Relaxed structures from a DFT study of these cases:
- a 2-atom Au cluster on bare TiC(100)
- a single Au adatom on bare TiC(100)
- a 3-atom Au cluster on bare TiC(100)
- a 4-atom Au cluster on bare TiC(100)
- a 5-atom Au cluster on bare TiC(100)
- a 6-atom Au cluster on bare TiC(100)

They can include metastable forms and reference structures, such as a clean host or a free molecule. Learned potentials proposed many of the starting structures, and made any amorphous part.

A slab (Au4C52Ti52), relaxed in r2SCAN+rVV10 with the first 52 atoms held:
108
Lattice="11.0156 0 0 0 11.0156 0 0 0 25" pbc="T T F"
C 0 0 2
Ti 2.118 0.424 2
C 4.237 0.847 2
Ti 6.355 1.271 2
C 8.474 1.695 2
Ti 10.592 2.118 2
C 1.695 2.542 2
Ti 3.813 2.966 2
C 5.932 3.389 2
Ti 8.05 3.813 2
C 10.168 4.237 2
Ti 1.271 4.66 2
C 3.389 5.084 2
Ti 5.508 5.508 2
C 7.626 5.932 2
Ti 9.745 6.355 2
C 0.847 6.779 2
Ti 2.966 7.202 2
C 5.084 7.626 2
Ti 7.202 8.05 2
C 9.321 8.474 2
Ti 0.424 8.897 2
C 2.542 9.321 2
Ti 4.66 9.745 2
C 6.779 10.168 2
Ti 8.897 10.592 2
Ti 0 0 4.16
C 2.118 0.424 4.16
Ti 4.237 0.847 4.16
C 6.355 1.271 4.16
Ti 8.474 1.695 4.16
C 10.592 2.118 4.16
Ti 1.695 2.542 4.16
C 3.813 2.966 4.16
Ti 5.932 3.389 4.16
C 8.05 3.813 4.16
Ti 10.168 4.237 4.16
C 1.271 4.66 4.16
Ti 3.389 5.084 4.16
C 5.508 5.508 4.16
Ti 7.626 5.932 4.16
C 9.745 6.355 4.16
Ti 0.847 6.779 4.16
C 2.966 7.202 4.16
Ti 5.084 7.626 4.16
C 7.202 8.05 4.16
Ti 9.321 8.474 4.16
C 0.424 8.897 4.16
Ti 2.542 9.321 4.16
C 4.66 9.745 4.16
Ti 6.779 10.168 4.16
C 8.897 10.592 4.16
Ti 2.119 0.418 6.307
C 4.24 0.846 6.332
Ti 6.361 1.268 6.287
C 8.472 1.694 6.323
Ti 10.586 2.117 6.307
Ti 3.819 2.967 6.307
C 5.934 3.391 6.323
Ti 8.044 3.816 6.287
C 10.165 4.238 6.332
Ti 1.27 4.667 6.307
C 3.391 5.087 6.332
Ti 5.515 5.514 6.287
C 7.623 5.934 6.313
Ti 9.738 6.362 6.287
C 0.846 6.781 6.323
Ti 2.969 7.209 6.287
C 5.086 7.63 6.313
Ti 7.202 8.05 6.288
C 9.319 8.47 6.313
Ti 0.421 8.891 6.287
C 2.543 9.319 6.323
Ti 4.667 9.737 6.287
C 6.782 10.166 6.313
Ti 8.89 10.586 6.287
C 11.014 11.013 6.332
C 1.695 2.542 6.356
Ti 4.298 0.804 8.396
Ti 8.446 1.685 8.397
Ti 1.695 2.542 8.421
Ti 5.96 3.4 8.397
Ti 10.107 4.28 8.396
Ti 3.432 5.145 8.396
Ti 7.618 5.944 8.392
Ti 0.837 6.807 8.397
Ti 5.097 7.634 8.392
Ti 9.308 8.465 8.392
Ti 2.552 9.293 8.397
Ti 6.787 10.155 8.392
Ti 10.973 10.954 8.396
C 2.131 0.365 8.488
C 6.365 1.258 8.498
C 10.533 2.106 8.487
C 3.872 2.978 8.487
C 8.04 3.826 8.498
C 1.259 4.719 8.488
C 5.515 5.526 8.495
C 9.726 6.362 8.496
C 2.979 7.212 8.498
C 7.202 8.05 8.499
C 0.41 8.887 8.498
C 4.679 9.738 8.496
C 8.89 10.573 8.496
Au 2.075 0.65 10.568
Au 10.812 2.16 10.567
Au 3.592 2.924 10.567
Au 1.314 4.435 10.568

A slab (Au4C52Ti52), relaxed in r2SCAN+rVV10 with the first 52 atoms held:
108
Lattice="11.0156 0 0 0 11.0156 0 0 0 25" pbc="T T F"
C 0 0 2
Ti 2.118 0.424 2
C 4.237 0.847 2
Ti 6.355 1.271 2
C 8.474 1.695 2
Ti 10.592 2.118 2
C 1.695 2.542 2
Ti 3.813 2.966 2
C 5.932 3.389 2
Ti 8.05 3.813 2
C 10.168 4.237 2
Ti 1.271 4.66 2
C 3.389 5.084 2
Ti 5.508 5.508 2
C 7.626 5.932 2
Ti 9.745 6.355 2
C 0.847 6.779 2
Ti 2.966 7.202 2
C 5.084 7.626 2
Ti 7.202 8.05 2
C 9.321 8.474 2
Ti 0.424 8.897 2
C 2.542 9.321 2
Ti 4.66 9.745 2
C 6.779 10.168 2
Ti 8.897 10.592 2
Ti 0 0 4.16
C 2.118 0.424 4.16
Ti 4.237 0.847 4.16
C 6.355 1.271 4.16
Ti 8.474 1.695 4.16
C 10.592 2.118 4.16
Ti 1.695 2.542 4.16
C 3.813 2.966 4.16
Ti 5.932 3.389 4.16
C 8.05 3.813 4.16
Ti 10.168 4.237 4.16
C 1.271 4.66 4.16
Ti 3.389 5.084 4.16
C 5.508 5.508 4.16
Ti 7.626 5.932 4.16
C 9.745 6.355 4.16
Ti 0.847 6.779 4.16
C 2.966 7.202 4.16
Ti 5.084 7.626 4.16
C 7.202 8.05 4.16
Ti 9.321 8.474 4.16
C 0.424 8.897 4.16
Ti 2.542 9.321 4.16
C 4.66 9.745 4.16
Ti 6.779 10.168 4.16
C 8.897 10.592 4.16
C 11.013 -0.001 6.331
Ti 2.127 0.425 6.309
C 4.24 0.849 6.325
Ti 6.354 1.274 6.288
C 8.472 1.699 6.325
Ti 10.586 2.129 6.3
C 1.694 2.546 6.337
Ti 3.823 2.971 6.291
C 5.93 3.391 6.316
Ti 8.046 3.816 6.294
C 10.166 4.235 6.329
Ti 1.272 4.664 6.292
C 3.391 5.088 6.317
Ti 5.51 5.509 6.291
C 7.625 5.931 6.316
Ti 9.74 6.356 6.294
C 0.846 6.779 6.331
Ti 2.971 7.195 6.292
C 5.088 7.624 6.315
Ti 7.198 8.045 6.289
C 9.322 8.468 6.325
Ti 0.422 8.886 6.299
C 2.543 9.319 6.335
Ti 4.669 9.742 6.29
C 6.777 10.167 6.316
Ti 8.884 10.59 6.289
Ti 4.276 0.855 8.404
Ti 8.43 1.701 8.401
Ti 1.733 2.597 8.4
Ti 5.932 3.401 8.394
Ti 10.149 4.268 8.405
Ti 3.404 5.09 8.393
Ti 7.618 5.927 8.394
Ti 0.851 6.748 8.406
Ti 5.094 7.619 8.394
Ti 9.279 8.454 8.401
Ti 2.599 9.281 8.398
Ti 6.777 10.162 8.389
Ti 10.958 11.004 8.361
C 2.169 0.433 8.475
C 6.356 1.274 8.501
C 10.566 2.146 8.519
C 3.822 2.986 8.496
C 8.034 3.821 8.5
C 1.278 4.667 8.503
C 5.509 5.51 8.5
C 9.735 6.342 8.504
C 2.977 7.2 8.501
C 7.202 8.045 8.5
C 0.411 8.861 8.519
C 4.676 9.731 8.495
C 8.876 10.586 8.478
Au 2.144 0.431 10.527
Au 10.642 1.714 10.551
Au 0.317 9.287 10.552
Au 0.384 0.076 12.539

A slab (Au4C52Ti52), relaxed in r2SCAN+rVV10 with the first 52 atoms held:
108
Lattice="11.0156 0 0 0 11.0156 0 0 0 25" pbc="T T F"
C 0 0 2
Ti 2.118 0.424 2
C 4.237 0.847 2
Ti 6.355 1.271 2
C 8.474 1.695 2
Ti 10.592 2.118 2
C 1.695 2.542 2
Ti 3.813 2.966 2
C 5.932 3.389 2
Ti 8.05 3.813 2
C 10.168 4.237 2
Ti 1.271 4.66 2
C 3.389 5.084 2
Ti 5.508 5.508 2
C 7.626 5.932 2
Ti 9.745 6.355 2
C 0.847 6.779 2
Ti 2.966 7.202 2
C 5.084 7.626 2
Ti 7.202 8.05 2
C 9.321 8.474 2
Ti 0.424 8.897 2
C 2.542 9.321 2
Ti 4.66 9.745 2
C 6.779 10.168 2
Ti 8.897 10.592 2
Ti 0 0 4.16
C 2.118 0.424 4.16
Ti 4.237 0.847 4.16
C 6.355 1.271 4.16
Ti 8.474 1.695 4.16
C 10.592 2.118 4.16
Ti 1.695 2.542 4.16
C 3.813 2.966 4.16
Ti 5.932 3.389 4.16
C 8.05 3.813 4.16
Ti 10.168 4.237 4.16
C 1.271 4.66 4.16
Ti 3.389 5.084 4.16
C 5.508 5.508 4.16
Ti 7.626 5.932 4.16
C 9.745 6.355 4.16
Ti 0.847 6.779 4.16
C 2.966 7.202 4.16
Ti 5.084 7.626 4.16
C 7.202 8.05 4.16
Ti 9.321 8.474 4.16
C 0.424 8.897 4.16
Ti 2.542 9.321 4.16
C 4.66 9.745 4.16
Ti 6.779 10.168 4.16
C 8.897 10.592 4.16
Ti 2.12 0.421 6.288
C 4.234 0.846 6.324
Ti 6.347 1.27 6.306
C 8.476 1.695 6.329
Ti 10.605 2.121 6.289
C 1.697 2.543 6.315
Ti 3.804 2.968 6.29
C 5.931 3.391 6.335
Ti 8.051 3.825 6.297
C 10.167 4.242 6.324
Ti 1.276 4.666 6.288
C 3.386 5.086 6.314
Ti 5.503 5.515 6.292
C 7.627 5.931 6.33
Ti 9.749 6.354 6.294
C 0.849 6.779 6.315
Ti 2.964 7.201 6.29
C 5.082 7.623 6.315
Ti 7.201 8.046 6.291
C 9.323 8.476 6.328
Ti 0.428 8.895 6.294
C 2.543 9.32 6.316
Ti 4.651 9.74 6.29
C 6.78 10.165 6.336
Ti 8.904 10.581 6.297
C 0.001 11.011 6.324
Ti 4.198 0.839 8.405
Ti 8.529 1.706 8.358
Ti 1.697 2.548 8.389
Ti 5.875 3.428 8.398
Ti 10.21 4.257 8.402
Ti 3.379 5.091 8.394
Ti 7.622 5.963 8.405
Ti 0.855 6.783 8.395
Ti 5.071 7.62 8.393
Ti 9.339 8.441 8.405
Ti 2.542 9.309 8.395
Ti 6.741 10.114 8.4
Ti 0.043 11.01 8.402
C 2.118 0.421 8.499
C 6.305 1.261 8.477
C 10.614 2.125 8.477
C 3.798 2.979 8.495
C 8.062 3.849 8.523
C 1.271 4.665 8.499
C 5.497 5.511 8.5
C 9.754 6.368 8.503
C 2.964 7.2 8.499
C 7.196 8.043 8.502
C 0.44 8.889 8.499
C 4.651 9.725 8.496
C 8.923 10.564 8.524
Au 6.308 1.26 10.53
Au 8.844 0.006 10.55
Au 8.165 3.399 10.551
Au 8.068 1.615 12.552

A slab (Au4C52Ti52), relaxed in RPBE with the first 52 atoms held:
108
Lattice="11.0156 0 0 0 11.0156 0 0 0 25" pbc="T T F"
C 0 0 2
Ti 2.118 0.424 2
C 4.237 0.847 2
Ti 6.355 1.271 2
C 8.474 1.695 2
Ti 10.592 2.118 2
C 1.695 2.542 2
Ti 3.813 2.966 2
C 5.932 3.389 2
Ti 8.05 3.813 2
C 10.168 4.237 2
Ti 1.271 4.66 2
C 3.389 5.084 2
Ti 5.508 5.508 2
C 7.626 5.932 2
Ti 9.745 6.355 2
C 0.847 6.779 2
Ti 2.966 7.202 2
C 5.084 7.626 2
Ti 7.202 8.05 2
C 9.321 8.474 2
Ti 0.424 8.897 2
C 2.542 9.321 2
Ti 4.66 9.745 2
C 6.779 10.168 2
Ti 8.897 10.592 2
Ti 0 0 4.16
C 2.118 0.424 4.16
Ti 4.237 0.847 4.16
C 6.355 1.271 4.16
Ti 8.474 1.695 4.16
C 10.592 2.118 4.16
Ti 1.695 2.542 4.16
C 3.813 2.966 4.16
Ti 5.932 3.389 4.16
C 8.05 3.813 4.16
Ti 10.168 4.237 4.16
C 1.271 4.66 4.16
Ti 3.389 5.084 4.16
C 5.508 5.508 4.16
Ti 7.626 5.932 4.16
C 9.745 6.355 4.16
Ti 0.847 6.779 4.16
C 2.966 7.202 4.16
Ti 5.084 7.626 4.16
C 7.202 8.05 4.16
Ti 9.321 8.474 4.16
C 0.424 8.897 4.16
Ti 2.542 9.321 4.16
C 4.66 9.745 4.16
Ti 6.779 10.168 4.16
C 8.897 10.592 4.16
Ti 2.119 0.42 6.334
Ti 6.36 1.268 6.314
Ti 10.588 2.118 6.334
Ti 3.817 2.966 6.334
Ti 8.045 3.816 6.314
Ti 1.271 4.664 6.334
Ti 5.514 5.513 6.314
C 7.623 5.933 6.338
Ti 9.74 6.361 6.314
Ti 2.968 7.207 6.314
C 5.086 7.629 6.338
Ti 7.202 8.05 6.312
C 9.319 8.471 6.338
Ti 0.421 8.893 6.314
Ti 4.665 9.739 6.314
C 6.782 10.166 6.338
Ti 8.891 10.587 6.314
C 0 -0.001 6.363
C 4.237 0.847 6.363
C 8.473 1.694 6.35
C 1.695 2.542 6.393
C 5.932 3.39 6.35
C 10.168 4.237 6.363
C 3.389 5.085 6.363
C 0.847 6.78 6.35
C 2.543 9.32 6.35
Ti 8.446 1.685 8.449
Ti 5.959 3.399 8.449
Ti 7.62 5.944 8.442
Ti 0.838 6.806 8.449
Ti 5.096 7.633 8.442
Ti 9.309 8.467 8.442
Ti 2.551 9.294 8.449
Ti 6.785 10.156 8.442
Ti 4.292 0.808 8.455
Ti 1.694 2.542 8.496
Ti 10.114 4.276 8.455
Ti 3.429 5.139 8.455
Ti 10.976 10.961 8.455
C 2.13 0.37 8.574
C 6.367 1.258 8.568
C 10.538 2.107 8.573
C 3.867 2.977 8.574
C 8.039 3.826 8.568
C 1.259 4.715 8.574
C 5.516 5.527 8.564
C 9.725 6.364 8.564
C 2.979 7.214 8.568
C 7.202 8.05 8.569
C 0.41 8.886 8.568
C 4.68 9.736 8.564
C 8.889 10.572 8.564
Au 2.085 0.604 10.711
Au 10.767 2.15 10.71
Au 3.638 2.934 10.71
Au 1.303 4.479 10.711

A slab (Au4C52Ti52), relaxed in PBEsol with the first 52 atoms held:
108
Lattice="11.0156 0 0 0 11.0156 0 0 0 25" pbc="T T F"
C 0 0 2
Ti 2.118 0.424 2
C 4.237 0.847 2
Ti 6.355 1.271 2
C 8.474 1.695 2
Ti 10.592 2.118 2
C 1.695 2.542 2
Ti 3.813 2.966 2
C 5.932 3.389 2
Ti 8.05 3.813 2
C 10.168 4.237 2
Ti 1.271 4.66 2
C 3.389 5.084 2
Ti 5.508 5.508 2
C 7.626 5.932 2
Ti 9.745 6.355 2
C 0.847 6.779 2
Ti 2.966 7.202 2
C 5.084 7.626 2
Ti 7.202 8.05 2
C 9.321 8.474 2
Ti 0.424 8.897 2
C 2.542 9.321 2
Ti 4.66 9.745 2
C 6.779 10.168 2
Ti 8.897 10.592 2
Ti 0 0 4.16
C 2.118 0.424 4.16
Ti 4.237 0.847 4.16
C 6.355 1.271 4.16
Ti 8.474 1.695 4.16
C 10.592 2.118 4.16
Ti 1.695 2.542 4.16
C 3.813 2.966 4.16
Ti 5.932 3.389 4.16
C 8.05 3.813 4.16
Ti 10.168 4.237 4.16
C 1.271 4.66 4.16
Ti 3.389 5.084 4.16
C 5.508 5.508 4.16
Ti 7.626 5.932 4.16
C 9.745 6.355 4.16
Ti 0.847 6.779 4.16
C 2.966 7.202 4.16
Ti 5.084 7.626 4.16
C 7.202 8.05 4.16
Ti 9.321 8.474 4.16
C 0.424 8.897 4.16
Ti 2.542 9.321 4.16
C 4.66 9.745 4.16
Ti 6.779 10.168 4.16
C 8.897 10.592 4.16
Ti 2.119 0.417 6.286
C 4.24 0.845 6.306
Ti 6.361 1.268 6.266
C 8.471 1.694 6.297
Ti 10.585 2.118 6.286
C 1.695 2.542 6.327
Ti 3.82 2.967 6.286
C 5.934 3.391 6.297
Ti 8.044 3.816 6.266
C 10.165 4.239 6.306
Ti 1.27 4.667 6.286
C 3.391 5.087 6.306
Ti 5.515 5.514 6.266
C 7.623 5.934 6.287
Ti 9.739 6.363 6.266
C 0.846 6.782 6.297
Ti 2.969 7.208 6.266
C 5.087 7.629 6.287
Ti 7.202 8.05 6.265
C 9.318 8.47 6.287
Ti 0.421 8.892 6.266
C 2.543 9.318 6.297
Ti 4.666 9.737 6.266
C 6.782 10.166 6.287
Ti 8.89 10.586 6.266
C 11.014 11.012 6.306
Ti 7.619 5.944 8.347
Ti 5.097 7.633 8.347
Ti 9.308 8.467 8.347
Ti 6.786 10.155 8.347
C 2.132 0.359 8.446
Ti 4.296 0.805 8.355
Ti 8.444 1.685 8.354
C 10.528 2.105 8.445
Ti 1.695 2.542 8.373
C 3.877 2.979 8.445
Ti 5.961 3.399 8.354
Ti 10.109 4.279 8.355
C 1.258 4.725 8.445
Ti 3.432 5.143 8.355
Ti 0.837 6.808 8.354
Ti 2.552 9.292 8.354
Ti 10.973 10.956 8.355
C 6.365 1.257 8.461
C 8.04 3.827 8.461
C 5.516 5.527 8.458
C 9.725 6.363 8.458
C 2.979 7.212 8.461
C 7.202 8.05 8.461
C 0.41 8.887 8.461
C 4.68 9.736 8.458
C 8.889 10.573 8.458
Au 2.074 0.663 10.5
Au 10.825 2.162 10.5
Au 3.58 2.923 10.5
Au 1.315 4.422 10.5

A slab (Au4C52Ti52), relaxed in RPBE with the first 52 atoms held:
108
Lattice="11.0156 0 0 0 11.0156 0 0 0 25" pbc="T T F"
C 0 0 2
Ti 2.118 0.424 2
C 4.237 0.847 2
Ti 6.355 1.271 2
C 8.474 1.695 2
Ti 10.592 2.118 2
C 1.695 2.542 2
Ti 3.813 2.966 2
C 5.932 3.389 2
Ti 8.05 3.813 2
C 10.168 4.237 2
Ti 1.271 4.66 2
C 3.389 5.084 2
Ti 5.508 5.508 2
C 7.626 5.932 2
Ti 9.745 6.355 2
C 0.847 6.779 2
Ti 2.966 7.202 2
C 5.084 7.626 2
Ti 7.202 8.05 2
C 9.321 8.474 2
Ti 0.424 8.897 2
C 2.542 9.321 2
Ti 4.66 9.745 2
C 6.779 10.168 2
Ti 8.897 10.592 2
Ti 0 0 4.16
C 2.118 0.424 4.16
Ti 4.237 0.847 4.16
C 6.355 1.271 4.16
Ti 8.474 1.695 4.16
C 10.592 2.118 4.16
Ti 1.695 2.542 4.16
C 3.813 2.966 4.16
Ti 5.932 3.389 4.16
C 8.05 3.813 4.16
Ti 10.168 4.237 4.16
C 1.271 4.66 4.16
Ti 3.389 5.084 4.16
C 5.508 5.508 4.16
Ti 7.626 5.932 4.16
C 9.745 6.355 4.16
Ti 0.847 6.779 4.16
C 2.966 7.202 4.16
Ti 5.084 7.626 4.16
C 7.202 8.05 4.16
Ti 9.321 8.474 4.16
C 0.424 8.897 4.16
Ti 2.542 9.321 4.16
C 4.66 9.745 4.16
Ti 6.779 10.168 4.16
C 8.897 10.592 4.16
Ti 2.12 0.421 6.312
Ti 6.348 1.27 6.335
Ti 10.603 2.12 6.315
C 1.697 2.543 6.341
Ti 3.806 2.968 6.315
Ti 8.052 3.823 6.325
Ti 1.275 4.665 6.313
C 3.386 5.086 6.341
Ti 5.503 5.514 6.317
Ti 9.749 6.354 6.318
C 0.849 6.779 6.342
Ti 2.964 7.201 6.315
C 5.082 7.623 6.342
Ti 7.202 8.047 6.317
Ti 0.427 8.895 6.319
C 2.543 9.32 6.342
Ti 4.652 9.74 6.315
Ti 8.902 10.582 6.325
C 4.234 0.846 6.353
C 8.475 1.695 6.367
C 5.932 3.391 6.366
C 10.166 4.242 6.353
C 7.627 5.93 6.358
C 9.322 8.477 6.356
C 6.78 10.166 6.368
C 0.001 11.011 6.353
Ti 8.528 1.706 8.428
Ti 1.697 2.548 8.438
Ti 3.38 5.092 8.445
Ti 0.856 6.782 8.446
Ti 5.071 7.621 8.444
Ti 2.541 9.31 8.445
Ti 4.197 0.84 8.458
C 10.617 2.125 8.543
Ti 5.878 3.427 8.455
Ti 10.209 4.255 8.455
Ti 7.622 5.962 8.457
Ti 9.339 8.442 8.457
Ti 6.742 10.116 8.457
Ti 0.042 11.009 8.455
C 2.117 0.421 8.57
C 6.306 1.262 8.562
C 3.796 2.98 8.564
C 8.063 3.848 8.614
C 1.272 4.665 8.57
C 5.496 5.512 8.569
C 9.755 6.369 8.572
C 2.964 7.2 8.571
C 7.195 8.041 8.572
C 0.44 8.888 8.568
C 4.649 9.724 8.565
C 8.923 10.565 8.614
Au 6.272 1.252 10.656
Au 8.17 3.428 10.687
Au 8.861 10.997 10.686
Au 8.044 1.61 12.753

A slab (Au4C52Ti52), relaxed in PBEsol with the first 52 atoms held:
108
Lattice="11.0156 0 0 0 11.0156 0 0 0 25" pbc="T T F"
C 0 0 2
Ti 2.118 0.424 2
C 4.237 0.847 2
Ti 6.355 1.271 2
C 8.474 1.695 2
Ti 10.592 2.118 2
C 1.695 2.542 2
Ti 3.813 2.966 2
C 5.932 3.389 2
Ti 8.05 3.813 2
C 10.168 4.237 2
Ti 1.271 4.66 2
C 3.389 5.084 2
Ti 5.508 5.508 2
C 7.626 5.932 2
Ti 9.745 6.355 2
C 0.847 6.779 2
Ti 2.966 7.202 2
C 5.084 7.626 2
Ti 7.202 8.05 2
C 9.321 8.474 2
Ti 0.424 8.897 2
C 2.542 9.321 2
Ti 4.66 9.745 2
C 6.779 10.168 2
Ti 8.897 10.592 2
Ti 0 0 4.16
C 2.118 0.424 4.16
Ti 4.237 0.847 4.16
C 6.355 1.271 4.16
Ti 8.474 1.695 4.16
C 10.592 2.118 4.16
Ti 1.695 2.542 4.16
C 3.813 2.966 4.16
Ti 5.932 3.389 4.16
C 8.05 3.813 4.16
Ti 10.168 4.237 4.16
C 1.271 4.66 4.16
Ti 3.389 5.084 4.16
C 5.508 5.508 4.16
Ti 7.626 5.932 4.16
C 9.745 6.355 4.16
Ti 0.847 6.779 4.16
C 2.966 7.202 4.16
Ti 5.084 7.626 4.16
C 7.202 8.05 4.16
Ti 9.321 8.474 4.16
C 0.424 8.897 4.16
Ti 2.542 9.321 4.16
C 4.66 9.745 4.16
Ti 6.779 10.168 4.16
C 8.897 10.592 4.16
Ti 2.12 0.421 6.267
C 4.233 0.846 6.299
Ti 6.347 1.27 6.285
C 8.477 1.695 6.302
Ti 10.605 2.121 6.267
C 1.697 2.543 6.289
Ti 3.805 2.968 6.269
C 5.93 3.392 6.309
Ti 8.052 3.825 6.279
C 10.168 4.242 6.299
Ti 1.276 4.665 6.267
C 3.386 5.087 6.289
Ti 5.503 5.515 6.27
C 7.627 5.931 6.304
Ti 9.75 6.354 6.272
C 0.849 6.779 6.289
Ti 2.964 7.201 6.268
C 5.082 7.623 6.29
Ti 7.201 8.046 6.27
C 9.323 8.475 6.302
Ti 0.427 8.894 6.272
C 2.543 9.32 6.29
Ti 4.651 9.74 6.269
C 6.779 10.165 6.311
Ti 8.903 10.581 6.279
C 0.002 11.011 6.299
Ti 8.529 1.706 8.318
Ti 1.698 2.548 8.344
Ti 3.38 5.092 8.349
Ti 0.856 6.782 8.35
Ti 5.071 7.621 8.348
Ti 2.541 9.31 8.349
Ti 4.197 0.84 8.363
C 6.301 1.261 8.43
C 10.617 2.125 8.442
Ti 5.877 3.429 8.358
Ti 10.21 4.255 8.359
Ti 7.622 5.963 8.361
Ti 9.339 8.441 8.36
Ti 6.742 10.115 8.36
Ti 0.042 11.01 8.36
C 2.118 0.42 8.46
C 3.797 2.98 8.458
C 8.064 3.853 8.481
C 1.273 4.666 8.461
C 5.496 5.513 8.461
C 9.756 6.368 8.465
C 2.964 7.2 8.461
C 7.195 8.042 8.463
C 0.44 8.888 8.461
C 4.65 9.724 8.459
C 8.926 10.561 8.481
Au 8.826 0.002 10.49
Au 6.324 1.263 10.464
Au 8.144 3.396 10.491
Au 8.064 1.614 12.477

A slab (Au5C52Ti52), relaxed in r2SCAN+rVV10 with the first 52 atoms held:
109
Lattice="11.0156 0 0 0 11.0156 0 0 0 25" pbc="T T F"
C 0 0 2
Ti 2.118 0.424 2
C 4.237 0.847 2
Ti 6.355 1.271 2
C 8.474 1.695 2
Ti 10.592 2.118 2
C 1.695 2.542 2
Ti 3.813 2.966 2
C 5.932 3.389 2
Ti 8.05 3.813 2
C 10.168 4.237 2
Ti 1.271 4.66 2
C 3.389 5.084 2
Ti 5.508 5.508 2
C 7.626 5.932 2
Ti 9.745 6.355 2
C 0.847 6.779 2
Ti 2.966 7.202 2
C 5.084 7.626 2
Ti 7.202 8.05 2
C 9.321 8.474 2
Ti 0.424 8.897 2
C 2.542 9.321 2
Ti 4.66 9.745 2
C 6.779 10.168 2
Ti 8.897 10.592 2
Ti 0 0 4.16
C 2.118 0.424 4.16
Ti 4.237 0.847 4.16
C 6.355 1.271 4.16
Ti 8.474 1.695 4.16
C 10.592 2.118 4.16
Ti 1.695 2.542 4.16
C 3.813 2.966 4.16
Ti 5.932 3.389 4.16
C 8.05 3.813 4.16
Ti 10.168 4.237 4.16
C 1.271 4.66 4.16
Ti 3.389 5.084 4.16
C 5.508 5.508 4.16
Ti 7.626 5.932 4.16
C 9.745 6.355 4.16
Ti 0.847 6.779 4.16
C 2.966 7.202 4.16
Ti 5.084 7.626 4.16
C 7.202 8.05 4.16
Ti 9.321 8.474 4.16
C 0.424 8.897 4.16
Ti 2.542 9.321 4.16
C 4.66 9.745 4.16
Ti 6.779 10.168 4.16
C 8.897 10.592 4.16
C 0.002 -0.001 6.322
Ti 2.122 0.427 6.307
C 4.234 0.842 6.312
Ti 6.36 1.268 6.289
C 8.478 1.696 6.316
Ti 10.592 2.118 6.292
C 1.69 2.541 6.316
Ti 3.808 2.969 6.289
C 5.934 3.395 6.312
Ti 8.047 3.81 6.308
C 10.166 4.237 6.322
Ti 1.262 4.666 6.285
C 3.387 5.091 6.318
Ti 5.505 5.505 6.309
C 7.624 5.928 6.337
Ti 9.747 6.355 6.293
C 0.843 6.778 6.314
Ti 2.965 7.202 6.295
C 5.084 7.626 6.334
Ti 7.203 8.05 6.295
C 9.325 8.474 6.314
Ti 0.421 8.897 6.293
C 2.544 9.324 6.337
Ti 4.663 9.748 6.309
C 6.781 10.161 6.318
Ti 8.906 10.586 6.285
Ti 4.261 0.884 8.4
C 6.375 1.257 8.43
Ti 8.499 1.664 8.391
Ti 1.67 2.573 8.391
C 3.793 2.98 8.43
Ti 5.907 3.352 8.4
Ti 10.18 4.238 8.405
Ti 3.348 5.094 8.393
Ti 7.655 5.966 8.406
Ti 0.84 6.783 8.395
Ti 5.084 7.626 8.42
Ti 9.329 8.47 8.395
Ti 2.513 9.287 8.406
Ti 6.82 10.159 8.394
Ti 11.004 11.014 8.405
C 2.072 0.421 8.533
C 10.592 2.118 8.488
C 8.096 3.816 8.533
C 1.266 4.665 8.493
C 5.492 5.548 8.54
C 9.748 6.362 8.502
C 2.942 7.207 8.499
C 7.227 8.046 8.499
C 0.42 8.891 8.502
C 4.676 9.705 8.54
C 8.903 10.587 8.493
Au 2.675 0.95 10.566
Au 7.494 3.287 10.566
Au 5.234 4.795 10.57
Au 4.935 10.457 10.571
Au 5.085 2.118 11.225
